Relaxed structures from a DFT study of an N dangling bond (backed by two Si) near the interface of SiO2 on Si3N4 (model 2)

They can include metastable forms and reference structures, such as a clean host or a free molecule. Learned potentials proposed many of the starting structures, and made any amorphous part.

A periodic cell (H33N162O144Si188, charge -1), relaxed in HSE06:
527
Lattice="11.3 11.3 0 -11.3 11.3 0 -0.2279 0.9257 25.4412" pbc="T T T"
Si -1.204 15.049 0
O -1.439 2.138 0.105
O 3.1 3.387 0.127
O -0.764 9.263 0.118
Si -9.781 11.956 0.149
Si 1.542 11.955 0.138
O -1.422 13.443 0.082
O 3.124 14.674 0.116
O -0.794 20.547 0.119
H 6.296 16.309 0.392
H -8.87 9.182 0.687
H 2.486 9.16 0.68
N -4.073 5.162 0.76
O -0.627 6.54 0.826
N -4.133 16.592 0.82
N 2.122 17.086 0.844
O -0.584 17.827 0.825
N 2.085 5.812 0.87
H -3.673 8.981 0.933
Si -2.578 12.615 0.895
Si 8.715 12.574 0.896
O -8.387 12.236 0.973
O 2.936 12.227 0.961
H 2.655 17.9 1.125
H 2.609 6.63 1.156
N -4.325 8.273 1.224
N -10.965 11.449 1.248
N 0.361 11.447 1.24
N 6.975 8.361 1.276
Si 0.288 9.698 1.298
N -3.935 13.691 1.325
Si 0.23 20.997 1.299
N 7.347 13.636 1.351
N 1.899 9.092 1.503
Si -8.203 13.776 1.474
Si 3.112 13.764 1.466
N 1.837 20.398 1.502
N -1.72 4.226 1.556
N -1.706 15.539 1.558
Si -3.865 18.086 1.628
Si -3.994 6.609 1.663
Si -3.418 3.94 1.794
H -5.62 11.782 1.846
Si -3.431 15.32 1.784
H 5.673 11.719 1.905
N 1.574 2.996 2.219
Si 1.723 4.805 2.216
Si -1.116 5.735 2.171
N 1.593 14.29 2.207
Si 1.758 16.102 2.206
Si -1.078 17.048 2.197
Si -5.273 13.121 2.362
Si 6.019 13.063 2.394
N -5.45 6.654 2.524
Si -5.427 8.341 2.544
N -2.071 12.137 2.486
N 9.223 12.139 2.504
N -6.812 14.039 2.48
N 4.504 14.018 2.478
N -2.573 6.5 2.748
Si 6.06 8.332 2.661
N -2.461 17.877 2.745
N -0.469 9.762 2.819
Si -0.485 11.484 2.756
Si 10.803 11.482 2.771
N -0.501 21.06 2.835
N -6.979 8.914 2.926
N 0.359 5.541 3.042
H 5.587 5.952 2.991
N 6.365 6.593 3.022
N 4.398 8.73 2.975
Si -8.62 9.309 3.008
Si 2.784 9.254 3.003
N 0.415 16.843 3.032
H 5.335 17.315 3.094
H -1.238 20.445 3.144
H -1.141 9.12 3.205
H 2.766 11.627 3.225
H -8.571 11.669 3.265
N -3.811 4.25 3.489
N -3.832 15.568 3.462
N 2.75 4.881 3.586
N 2.79 16.168 3.571
N -8.484 10.846 3.833
N 2.937 10.817 3.793
Si 1.108 2.442 3.889
N -4.5 13.043 3.935
Si 1.109 13.747 3.882
Si -7.502 14.821 3.937
Si 3.806 14.802 3.925
Si -2.837 12.54 3.982
Si 8.463 12.523 4
N 6.799 13.029 3.968
Si -3.374 17.133 4.044
N 0.272 0.938 4.112
N -4.831 8.923 4.105
N 0.294 12.227 4.095
Si -3.136 5.664 4.168
N 1.989 8.281 4.187
N 1.962 19.577 4.182
H 1.039 8.624 4.31
N 6.487 8.925 4.293
H 0.994 19.863 4.31
Si 1.208 5.07 4.491
Si 1.239 16.361 4.482
Si -6.491 8.803 4.605
N -8.634 13.701 4.592
N 2.67 13.695 4.586
Si 4.815 8.738 4.667
Si -4.583 14.64 4.692
Si 6.719 14.621 4.721
N 0.343 3.626 4.904
N 0.341 14.935 4.886
N -2.107 13.742 5.021
N -2.125 2.443 5.055
N -6.246 15.046 5.07
N 5.059 15.041 5.064
N -1.811 16.776 5.132
N -1.735 5.455 5.2
N -4.278 6.417 5.228
N -7.041 7.215 5.181
N -2.449 11.27 5.168
N 8.855 11.267 5.185
N 4.234 7.185 5.286
Si -3.988 8.125 5.338
Si 3.366 11.123 5.449
Si 2.571 7.416 5.524
Si 7.292 8.116 5.544
N -2.307 8.239 5.526
Si -7.963 11.134 5.465
N -4.272 17.667 5.508
Si 2.599 18.716 5.495
Si -1.228 3.833 5.614
Si -1.269 15.185 5.557
N -2.322 19.534 5.582
N 1.723 5.917 5.813
Si -10.887 11.566 5.775
Si 0.416 11.565 5.764
N 1.798 17.197 5.799
N -7.049 9.779 5.867
N 4.235 9.759 5.894
Si -1.851 9.852 5.946
N -0.108 9.899 5.922
N -0.106 21.203 5.926
Si 9.451 9.84 5.955
Si -5.766 6.705 6.144
N -7.029 12.399 6.213
N 4.278 12.397 6.221
Si -8.456 13.328 6.241
Si 2.842 13.315 6.233
N -3.945 15.075 6.239
Si 5.467 6.711 6.304
N -9.334 11.805 6.344
N 1.977 11.786 6.313
Si -2.086 12.581 6.271
Si 9.206 12.563 6.292
N 7.351 15.095 6.271
Si -1.718 18.043 6.333
Si -1.748 6.781 6.377
N -5.053 8.223 6.712
Si -6.423 15.151 6.835
Si 4.862 15.151 6.815
N -0.538 1.159 6.923
N 6.2 8.215 6.887
N -0.53 12.456 6.908
N 2.036 8.027 7.077
Si 0.496 8.806 7.144
N -0.261 18.491 7.103
N 2.074 19.323 7.055
Si 0.516 20.084 7.12
N -0.31 7.213 7.17
Si -5.973 9.578 7.232
N -8.109 14.766 7.162
N 3.19 14.76 7.156
Si -4.043 16.535 7.209
Si 1.237 6.457 7.334
Si 5.276 9.594 7.282
N 5.457 16.756 7.294
Si 1.277 17.747 7.306
N -1.138 3.807 7.422
Si -4.098 5.174 7.352
N -1.125 15.117 7.387
N -5.849 16.714 7.374
N -2.514 10.044 7.513
N 8.78 10.047 7.524
N -5.165 11.057 7.515
N 6.112 11.061 7.556
N 8.195 12.74 7.641
N -3.095 12.755 7.62
N -2.728 6.172 7.651
Si -6.266 12.366 7.723
Si 5.016 12.375 7.745
Si -3.998 14.179 7.726
Si 7.295 14.151 7.739
N -2.661 17.483 7.656
N -5.663 13.937 7.834
N 5.625 13.953 7.836
Si -0.47 2.371 8.133
Si -3.596 11.189 8.121
Si 7.688 11.171 8.144
Si -0.47 13.686 8.105
H -2.218 9.362 8.198
H -2.264 20.626 8.187
H -0.188 21.759 8.54
N 1.121 2.654 8.633
Si 2.363 3.798 8.605
Si -2.034 4.835 8.57
N 0.097 9.523 8.613
H -0.166 10.497 8.573
N 1.125 13.946 8.624
Si 2.361 15.094 8.603
Si -2.029 16.137 8.553
N 0.105 20.794 8.593
N 1.809 5.482 8.672
N -6.681 9.359 8.738
N -3.587 15.47 8.709
N 1.824 16.777 8.66
N -3.6 4.145 8.751
N 4.523 9.402 8.761
H -7.168 8.477 8.934
H 4.056 8.511 8.956
N -7.046 12.099 9.286
N 4.245 12.122 9.308
H -3.566 11.039 9.549
H 7.731 11.022 9.57
N -0.938 1.911 9.83
N -0.94 13.216 9.817
N -1.219 5.246 10.021
Si -6.809 10.524 9.952
Si 4.464 10.547 9.983
N -1.211 16.541 10.018
Si 2.198 6.41 10.062
N 3.678 7.283 10.067
N -8.092 14.724 10.136
N 3.206 14.732 10.139
Si 2.2 17.704 10.052
N 3.686 18.573 10.055
Si 0.013 20.121 10.145
Si 0.722 2.17 10.239
Si 0.012 8.83 10.16
Si 0.715 13.472 10.229
H 4.568 6.854 10.275
H 4.566 18.137 10.288
N 1.347 7.838 10.424
N 1.352 19.133 10.411
Si -7.738 13.068 10.515
Si 3.551 13.082 10.535
N -1.553 8.117 10.604
H -4.243 8.414 10.598
H 7.055 8.418 10.599
N -1.552 19.417 10.602
N -9.36 12.45 10.8
N 1.932 12.458 10.812
N -8.227 10.071 10.928
N 3.061 10.082 10.967
Si -1.67 6.51 11.066
Si 2.877 8.408 11.121
Si -1.669 17.806 11.054
Si 2.883 19.701 11.102
N 0.217 21.479 11.14
N 0.214 10.18 11.16
N -5.55 10.716 11.151
N 5.741 10.726 11.164
N -3.452 12.871 11.236
N 7.849 12.868 11.243
N 0.709 3.522 11.259
H -4.062 13.671 11.349
N 0.706 14.823 11.252
Si -3.038 8.662 11.384
N -2.709 10.333 11.442
N 8.59 10.33 11.449
Si -1.797 13.292 11.361
Si 9.505 13.285 11.374
H 7.242 13.668 11.375
Si -3.038 19.956 11.385
Si 2.291 3.979 11.514
Si -0.602 4.507 11.509
Si -9.596 10.958 11.54
Si 2.282 15.284 11.515
Si -0.605 15.809 11.503
N 2.247 5.625 11.59
O -3.247 6.315 11.612
Si 1.694 10.97 11.562
N 2.246 16.93 11.586
O -3.246 17.622 11.608
Si -4.021 11.355 11.732
Si 7.278 11.352 11.741
Si -1.169 10.637 12.018
Si -1.163 21.928 12.01
N -6.894 12.909 12.103
N 4.401 12.921 12.118
N -1.78 3.499 12.19
N -1.78 14.8 12.188
N -0.585 6.037 12.345
N -0.587 17.339 12.341
O 4.64 5.375 12.418
N -0.868 12.284 12.415
N 10.438 12.275 12.417
O 4.64 16.678 12.418
Si -6.204 11.37 12.588
Si 5.094 11.382 12.603
N 3.233 7.873 12.703
N 3.237 19.177 12.688
Si 3.261 6.192 12.837
Si 3.259 17.497 12.832
O -4.257 15.241 12.943
O 7.04 15.243 12.948
O 2.681 3.396 12.959
O 2.674 14.707 12.963
N -3.134 8.251 13.101
N -3.136 19.55 13.104
Si -3.492 6.579 13.26
N -9.747 11.209 13.288
N 1.544 11.222 13.306
Si -3.491 17.877 13.257
H -7.704 8.525 13.37
H 3.584 8.518 13.392
N -4.673 11.4 13.381
N 6.629 11.406 13.389
Si -5.564 16.06 13.427
Si 5.733 16.065 13.431
Si -2.725 3.9 13.54
O -7.235 10.516 13.475
O 4.063 10.531 13.491
Si -7.377 13.843 13.491
Si 3.913 13.855 13.503
Si -2.723 15.198 13.537
N -1.01 10.153 13.661
N -0.996 21.436 13.65
Si -0.067 11.583 13.814
Si -0.056 22.867 13.807
O -4.926 6.188 13.945
O -4.925 17.484 13.942
N -2.427 5.5 14.12
Si -0.895 6.285 14.057
N -2.427 16.798 14.118
Si -0.895 17.583 14.052
O -6.351 14.879 14.231
O 4.943 14.889 14.24
Si -2.127 9.053 14.267
Si -8.405 11.284 14.303
Si 2.89 11.294 14.318
Si -2.123 20.349 14.264
O 2.888 5.77 14.359
O 2.887 17.079 14.355
O -7.853 12.787 14.609
O 3.436 12.8 14.621
O -1.215 7.758 14.722
O -2.54 14.115 14.738
O 8.761 14.114 14.735
O -1.216 19.054 14.725
O 0.32 5.709 14.948
O 0.32 17.006 14.945
Si -4.376 11.006 15.031
Si 6.93 11.007 15.037
O -3.139 9.927 15.238
O 8.173 9.934 15.236
O 0.057 0.882 15.269
O 0.046 12.201 15.274
Si 1.817 5.567 15.548
Si 1.816 16.869 15.545
O -5.693 10.329 15.711
O 5.615 10.323 15.716
O -8.419 10.549 15.735
O 2.885 10.553 15.746
O -4.149 12.394 15.876
O 7.153 12.396 15.883
O 1.874 4.072 16.17
Si -3.023 13.518 16.172
Si 8.28 13.52 16.172
O 1.879 15.375 16.169
Si -7.053 10.155 16.55
Si 4.254 10.153 16.553
O 2.185 6.663 16.682
O 2.182 17.965 16.679
Si -0.334 0.871 16.842
Si -0.339 12.181 16.847
O -7.261 8.608 16.93
O 4.044 8.605 16.932
O -1.878 12.655 16.945
O 9.43 12.656 16.937
O -3.485 14.812 17.066
O 7.823 14.819 17.06
O 3.039 13.34 17.341
Si 1.787 3.045 17.411
O -2.296 5.974 17.417
O -8.253 13.351 17.355
Si 1.788 14.345 17.407
O -2.293 17.258 17.424
O 0.487 2.096 17.471
O -0.637 8.093 17.542
O 0.047 10.718 17.48
O 0.479 13.409 17.475
O -0.639 19.382 17.544
O 0.041 22.01 17.482
Si 2.959 7.672 17.682
Si 2.954 18.974 17.68
O -6.978 11.08 17.867
O 4.333 11.08 17.869
Si -3.405 4.885 17.95
Si -3.406 16.176 17.959
O -4.896 5.557 18.07
O -4.893 16.853 18.083
Si 0.243 9.277 18.245
Si 0.235 20.569 18.248
Si -1.205 6.779 18.322
O 1.792 8.682 18.312
Si -1.199 18.065 18.322
O 1.787 19.98 18.314
Si -7.538 12.45 18.478
Si 3.763 12.451 18.468
O 3.945 6.772 18.653
O 3.944 18.078 18.65
O 1.773 3.88 18.784
O 0.078 5.884 18.773
O 1.788 15.173 18.785
O 0.088 17.17 18.763
O 4.961 13.366 19.042
O -6.334 13.354 19.057
Si -6.047 17.24 19.187
Si 5.255 17.246 19.177
O -2.818 4.561 19.417
O -2.82 15.845 19.427
Si 0.826 4.787 19.715
O -1.91 7.319 19.684
O -0.438 9.48 19.726
O -8.575 12.116 19.693
O 2.725 12.119 19.682
Si 0.837 16.08 19.712
O -1.897 18.592 19.691
O -0.451 20.768 19.727
O -6.607 15.858 19.824
O 4.69 15.868 19.818
O -2.522 13.409 20.122
O 8.77 13.42 20.104
O -0.381 3.869 20.33
Si -6.346 14.358 20.325
Si 4.953 14.367 20.314
O -0.372 15.161 20.328
Si -1.985 3.642 20.442
O -5.291 6.739 20.383
Si -1.974 14.934 20.447
O -5.299 18.033 20.396
Si -1.419 8.53 20.636
Si -1.429 19.815 20.64
O 1.877 5.438 20.762
O -4.865 11.755 20.79
O 6.44 11.763 20.778
O 1.884 16.734 20.76
Si -3.819 12.98 21.002
Si 7.479 12.992 20.994
O -4.869 14.243 20.999
O 6.427 14.254 20.985
O -2.753 9.197 21.273
Si -8.357 12.439 21.271
Si 2.952 12.444 21.258
O -7.557 13.878 21.321
O 3.74 13.886 21.308
O -2.779 20.459 21.259
O -0.504 7.962 21.842
O -2.41 4.016 21.944
O -7.315 11.341 21.876
O 3.989 11.346 21.861
O -0.511 19.264 21.853
Si -5.385 6.511 21.995
O 1.536 12.396 22.047
O -2.383 15.312 21.958
Si -5.397 17.8 22.008
Si 2.656 6.026 22.081
Si -5.727 11.32 22.133
Si 5.578 11.321 22.12
O -9.774 12.394 22.058
Si 2.665 17.338 22.071
O 4.28 6.236 22.213
O 2.11 7.542 22.179
O 4.289 17.563 22.206
O 2.109 18.851 22.152
O 6.106 9.849 22.378
O -5.179 9.859 22.413
O -3.131 12.605 22.426
O 8.17 12.63 22.416
Si -3.759 9.112 22.561
Si 7.52 9.102 22.557
O 1.124 9.918 22.57
O -4.662 16.496 22.588
O 6.632 16.506 22.589
O 1.122 21.223 22.571
O -4.41 7.625 22.713
Si 0.823 8.348 22.681
O -4.433 18.914 22.737
Si 0.825 19.653 22.675
Si -10.518 11.393 23.131
Si 0.807 11.394 23.121
Si -3.388 4.429 23.169
O 2.127 5.041 23.244
Si -3.384 15.715 23.163
O 2.154 16.352 23.243
O -0.802 11.54 23.375
O 5.889 12.239 23.436
O -0.823 22.821 23.39
O -5.415 12.233 23.456
O 8.393 9.809 23.74
O -2.894 9.817 23.769
Si -3.949 12.858 23.805
Si 7.35 12.871 23.798
O -4.054 14.453 23.929
O 7.237 14.469 23.936
O -2.415 5.184 24.214
O 0.579 7.971 24.215
O 0.613 19.267 24.21
O -2.469 16.493 24.253
Si 9.338 10.938 24.472
Si -1.918 10.959 24.458
O 1.036 2.83 24.565
Si 1.555 4.375 24.595
O -9.787 11.619 24.571
O 1.527 11.612 24.564
O 1.061 14.126 24.552
Si 1.573 15.675 24.584
N 0.152 16.554 25.048
N 0.144 5.259 25.076
N -3.032 12.206 25.121
N 8.266 12.217 25.103
H -4.175 17.445 25.273
Si -1.443 4.663 25.429
Si 0.423 6.936 25.415
Si 0.448 18.229 25.406
